Relaxed structures: P63/mmc Ti(10-10) on R-3m Cs2O(0001)

10 cells of Ti(10-10) on 9 of Cs2O(0001), with [1-21-3] along [41-50]; the film is strained by +0.2% and −1.2% in the plane and +0.8% along its normal. The learned potential PET-MAD placed the film on the substrate, for up to three pairs of terminations. DFT then relaxed up to 6 Å on each side of the interface, with the rest of the substrate held and the rest of the film rigid, and the same atoms of each slab alone.

The interface (Cs54O27Ti100), relaxed in r2SCAN+rVV10:
181
Lattice="-2.0773 10.7941 0 -12.464 0 0 0 0 43.2" pbc="T T F"
Cs -12.459 0.002 6.75
Cs -8.304 0.002 6.75
Cs -4.149 0.002 6.75
Cs -10.381 3.6 6.75
Cs -6.226 3.6 6.75
Cs -2.072 3.6 6.75
Cs -12.459 7.198 6.75
Cs -8.304 7.198 6.75
Cs -4.149 7.198 6.75
O -12.465 2.414 8.301
O -8.311 2.414 8.301
O -4.156 2.414 8.301
O -10.388 6.012 8.301
O -6.233 6.012 8.301
O -2.079 6.012 8.301
O -12.465 9.61 8.301
O -8.311 9.61 8.301
O -4.156 9.61 8.301
Cs -10.379 1.201 9.768
Cs -6.225 1.201 9.768
Cs -2.07 1.201 9.768
Cs -12.457 4.799 9.768
Cs -8.302 4.799 9.768
Cs -4.147 4.799 9.768
Cs -10.379 8.397 9.768
Cs -6.225 8.397 9.768
Cs -2.07 8.397 9.768
Cs -12.464 2.399 13.083
Cs -8.309 2.399 13.083
Cs -4.155 2.399 13.083
Cs -10.387 5.997 13.083
Cs -6.232 5.997 13.083
Cs -2.077 5.997 13.083
Cs -12.464 9.595 13.083
Cs -8.309 9.595 13.083
Cs -4.155 9.595 13.083
O -10.387 1.199 14.6
O -6.232 1.199 14.6
O -2.077 1.199 14.6
O -12.464 4.797 14.6
O -8.309 4.797 14.6
O -4.155 4.797 14.6
O -10.387 8.395 14.6
O -6.232 8.395 14.6
O -2.077 8.395 14.6
Cs -8.309 0 16.116
Cs -4.155 0 16.116
Cs 0 0 16.116
Cs -10.387 3.598 16.116
Cs -6.232 3.598 16.116
Cs -2.077 3.598 16.116
Cs -12.464 7.196 16.116
Cs -8.309 7.196 16.116
Cs -4.155 7.196 16.116
Cs -10.378 1.245 19.312
Cs -2.091 1.207 19.308
Cs -12.47 4.774 19.329
Cs -8.31 4.834 19.296
Cs -10.383 8.368 19.333
Cs -6.243 8.427 19.288
Cs -2.076 8.419 19.335
Cs -6.218 1.183 19.354
Cs -4.149 4.794 19.359
O -8.335 0.013 20.711
O -0.008 0.041 20.734
O -6.279 3.621 20.731
O -12.466 7.188 20.727
O -4.199 7.228 20.727
O -10.363 3.629 20.769
O -2.052 3.569 20.775
O -8.271 7.196 20.767
O -6.19 10.765 20.791
Cs -12.485 2.339 22.349
Cs -8.271 2.483 22.335
Cs -2.04 6.035 22.343
Cs -6.244 6.07 22.325
Cs -4.179 9.594 22.329
Cs -12.409 9.662 22.326
Cs -4.149 2.391 22.361
Cs -10.418 5.938 22.353
Cs -8.342 9.552 22.354
Ti -6.366 0.749 25.821
Ti -9.101 1.84 25.798
Ti -11.782 2.928 25.803
Ti -2.04 4.008 25.84
Ti -4.697 5.077 25.804
Ti -7.438 6.151 25.805
Ti -10.117 7.239 25.812
Ti -12.833 8.329 25.813
Ti -3.053 9.39 25.791
Ti -5.79 10.475 25.835
Ti -11.266 0.226 26.611
Ti -1.504 1.305 26.628
Ti -4.205 2.383 26.598
Ti -6.895 3.456 26.625
Ti -9.597 4.534 26.609
Ti -12.297 5.623 26.613
Ti -2.531 6.708 26.61
Ti -5.237 7.776 26.634
Ti -7.948 8.848 26.605
Ti -10.645 9.937 26.615
Ti -7.747 1.308 28.248
Ti -6.082 5.624 28.249
Ti -11.486 7.79 28.25
Ti -5.043 0.229 28.254
Ti -10.443 2.389 28.254
Ti -0.677 3.475 28.251
Ti -3.39 4.551 28.254
Ti -8.78 6.702 28.253
Ti -1.726 8.869 28.256
Ti -4.414 9.945 28.252
Ti -0.158 0.773 29.112
Ti -2.855 1.852 29.102
Ti -5.559 2.923 29.108
Ti -8.255 4.005 29.111
Ti -10.956 5.087 29.106
Ti -1.194 6.166 29.104
Ti -3.896 7.245 29.113
Ti -6.594 8.326 29.106
Ti -9.298 9.401 29.103
Ti -11.999 10.483 29.108
Ti -6.394 0.772 30.778
Ti -9.095 1.852 30.778
Ti -11.795 2.931 30.778
Ti -2.032 4.011 30.778
Ti -4.732 5.09 30.778
Ti -7.433 6.169 30.778
Ti -10.133 7.249 30.778
Ti -12.834 8.328 30.778
Ti -3.07 9.408 30.778
Ti -5.771 10.487 30.778
Ti -11.278 0.232 31.66
Ti -1.515 1.312 31.66
Ti -4.215 2.391 31.66
Ti -6.916 3.471 31.66
Ti -9.616 4.55 31.66
Ti -12.317 5.63 31.66
Ti -2.553 6.709 31.66
Ti -5.254 7.788 31.66
Ti -7.955 8.868 31.66
Ti -10.655 9.947 31.66
Ti -5.041 0.237 33.325
Ti -7.742 1.317 33.325
Ti -10.443 2.396 33.325
Ti -0.679 3.476 33.325
Ti -3.38 4.555 33.325
Ti -6.08 5.634 33.325
Ti -8.781 6.714 33.325
Ti -11.481 7.793 33.325
Ti -1.718 8.873 33.325
Ti -4.418 9.952 33.325
Ti -0.164 0.777 34.184
Ti -2.865 1.856 34.184
Ti -5.565 2.936 34.184
Ti -8.266 4.015 34.184
Ti -10.966 5.094 34.184
Ti -1.203 6.174 34.184
Ti -3.903 7.253 34.184
Ti -6.604 8.332 34.184
Ti -9.304 9.412 34.184
Ti -12.005 10.491 34.184
Ti -6.394 0.779 35.753
Ti -9.095 1.858 35.753
Ti -11.795 2.938 35.753
Ti -2.032 4.017 35.753
Ti -4.732 5.097 35.753
Ti -7.433 6.176 35.753
Ti -10.134 7.255 35.753
Ti -12.834 8.335 35.753
Ti -3.071 9.414 35.753
Ti -5.771 10.494 35.753
Ti -11.281 0.239 36.586
Ti -1.517 1.319 36.586
Ti -4.218 2.398 36.586
Ti -6.918 3.477 36.586
Ti -9.619 4.557 36.586
Ti -12.32 5.636 36.586
Ti -2.556 6.716 36.586
Ti -5.257 7.795 36.586
Ti -7.957 8.874 36.586
Ti -10.658 9.954 36.586

The strained slab of P63/mmc Ti(10-10) alone (Ti100), relaxed in r2SCAN+rVV10:
100
Lattice="-2.0773 10.7941 0 -12.464 0 0 0 0 24" pbc="T T F"
Ti -6.405 0.774 6.574
Ti -9.106 1.853 6.574
Ti -11.806 2.933 6.574
Ti -2.043 4.012 6.574
Ti -4.744 5.091 6.574
Ti -7.444 6.171 6.574
Ti -10.145 7.25 6.574
Ti -12.845 8.33 6.574
Ti -3.082 9.409 6.574
Ti -5.782 10.488 6.574
Ti -11.287 0.235 7.409
Ti -1.523 1.315 7.409
Ti -4.224 2.394 7.409
Ti -6.924 3.474 7.409
Ti -9.625 4.553 7.409
Ti -12.325 5.632 7.409
Ti -2.562 6.712 7.409
Ti -5.263 7.791 7.409
Ti -7.963 8.87 7.409
Ti -10.664 9.95 7.409
Ti -5.054 0.235 9.015
Ti -7.755 1.315 9.015
Ti -10.455 2.394 9.015
Ti -0.692 3.474 9.015
Ti -3.392 4.553 9.015
Ti -6.093 5.633 9.015
Ti -8.793 6.712 9.015
Ti -11.494 7.791 9.015
Ti -1.73 8.871 9.015
Ti -4.431 9.95 9.015
Ti -0.173 0.776 9.892
Ti -2.873 1.855 9.892
Ti -5.574 2.934 9.892
Ti -8.274 4.014 9.892
Ti -10.975 5.093 9.892
Ti -1.211 6.173 9.892
Ti -3.912 7.252 9.892
Ti -6.612 8.332 9.892
Ti -9.313 9.411 9.892
Ti -12.013 10.49 9.892
Ti -6.403 0.774 11.556
Ti -9.104 1.854 11.556
Ti -11.804 2.933 11.556
Ti -2.041 4.013 11.556
Ti -4.741 5.092 11.556
Ti -7.442 6.171 11.556
Ti -10.142 7.251 11.556
Ti -12.843 8.33 11.556
Ti -3.079 9.409 11.556
Ti -5.78 10.489 11.556
Ti -11.287 0.234 12.439
Ti -1.524 1.314 12.439
Ti -4.224 2.393 12.439
Ti -6.925 3.473 12.439
Ti -9.625 4.552 12.439
Ti -12.326 5.631 12.439
Ti -2.562 6.711 12.439
Ti -5.263 7.79 12.439
Ti -7.964 8.87 12.439
Ti -10.664 9.949 12.439
Ti -5.05 0.239 14.103
Ti -7.751 1.319 14.103
Ti -10.451 2.398 14.103
Ti -0.688 3.478 14.103
Ti -3.389 4.557 14.103
Ti -6.089 5.636 14.103
Ti -8.79 6.716 14.103
Ti -11.49 7.795 14.103
Ti -1.727 8.875 14.103
Ti -4.427 9.954 14.103
Ti -0.173 0.778 14.963
Ti -2.874 1.858 14.963
Ti -5.574 2.937 14.963
Ti -8.275 4.017 14.963
Ti -10.975 5.096 14.963
Ti -1.212 6.176 14.963
Ti -3.912 7.255 14.963
Ti -6.613 8.334 14.963
Ti -9.313 9.414 14.963
Ti -12.014 10.493 14.963
Ti -6.403 0.781 16.532
Ti -9.104 1.86 16.532
Ti -11.805 2.94 16.532
Ti -2.041 4.019 16.532
Ti -4.742 5.098 16.532
Ti -7.442 6.178 16.532
Ti -10.143 7.257 16.532
Ti -12.843 8.337 16.532
Ti -3.08 9.416 16.532
Ti -5.78 10.496 16.532
Ti -11.29 0.241 17.365
Ti -1.526 1.32 17.365
Ti -4.227 2.4 17.365
Ti -6.928 3.479 17.365
Ti -9.628 4.559 17.365
Ti -12.329 5.638 17.365
Ti -2.565 6.718 17.365
Ti -5.266 7.797 17.365
Ti -7.966 8.876 17.365
Ti -10.667 9.956 17.365
